Crystal record: MgSc4P4O (P-43m)

This crystal was built from MgY4P4O (P-43m; itself a randomly generated crystal) by replacing Y by Sc.

VASP relaxed the cell in PBEsol, with PBE PAW potentials (O, Mg, P, Sc_sv), a 520 eV cutoff, Gaussian smearing of 0.1 eV. That geometry also served for the hybrid HSE03 (VASP). A copy was also relaxed with the machine-learned potential MACE-MPA-0.

Computing times, on virtual CPUs of a shared server
Method | k-points | One run
PBEsol (VASP) | 6×6×6 | 2.9 min on 1 CPU
HSE03 (VASP) | 3×3×3 | 8.1 min on 2 CPUs
MACE-MPA-0 | n/a | under 1 s on 1 CPU
One run is the wall time to compute the 10-atom cell from scratch, at fixed geometry with those k-points, plus any analysis of its bands, orbitals and charges, which differs between methods.

A machine-learned potential finds that this structure, once disturbed, distorts and gains at least 89 meV per atom. The formation energy's elemental references include orthorhombic P.

data_MgSc4P4O
_symmetry_space_group_name_H-M 'P-43m'
_symmetry_Int_Tables_number 215
_cell_length_a 5.703
_cell_length_b 5.703
_cell_length_c 5.703
_cell_angle_alpha 90
_cell_angle_beta 90
_cell_angle_gamma 90
loop_
_atom_site_label
_atom_site_fract_x
_atom_site_fract_y
_atom_site_fract_z
O1 0 0 0
Mg1 0.5 0.5 0.5
P1 0.262 0.262 0.262
Sc1 0.2071 0.2071 0.7929

At 0 K, MACE-MPA-0 finds it unstable against strain.

Property | Method and value
Band gap (eV) | PBEsol gives 0.00, HSE03 gives 0.49
Formation energy (eV/atom) | PBEsol gives −1.225, MACE-MPA-0 gives −1.181
Volume per atom (Å³) | PBEsol gives 18.55, MACE-MPA-0 gives 19.14

It has no band gap in PBEsol.